Relaxed crystal structures

TaSe (R-3m), relaxed in r2SCAN:
{"group": "R-3m", "cell": {"a": 3.335, "c": 27.281}, "sites": [["Ta", "6c", 0, 0, 0.127], ["Se", "6c", 0, 0, 0.3973]]}

TaSe (P-6m2), relaxed in r2SCAN:
{"group": "P-6m2", "cell": {"a": 3.403, "c": 3.497}, "sites": [["Ta", "1a", 0, 0, 0], ["Se", "1d", "1/3", "2/3", 0.5]]}
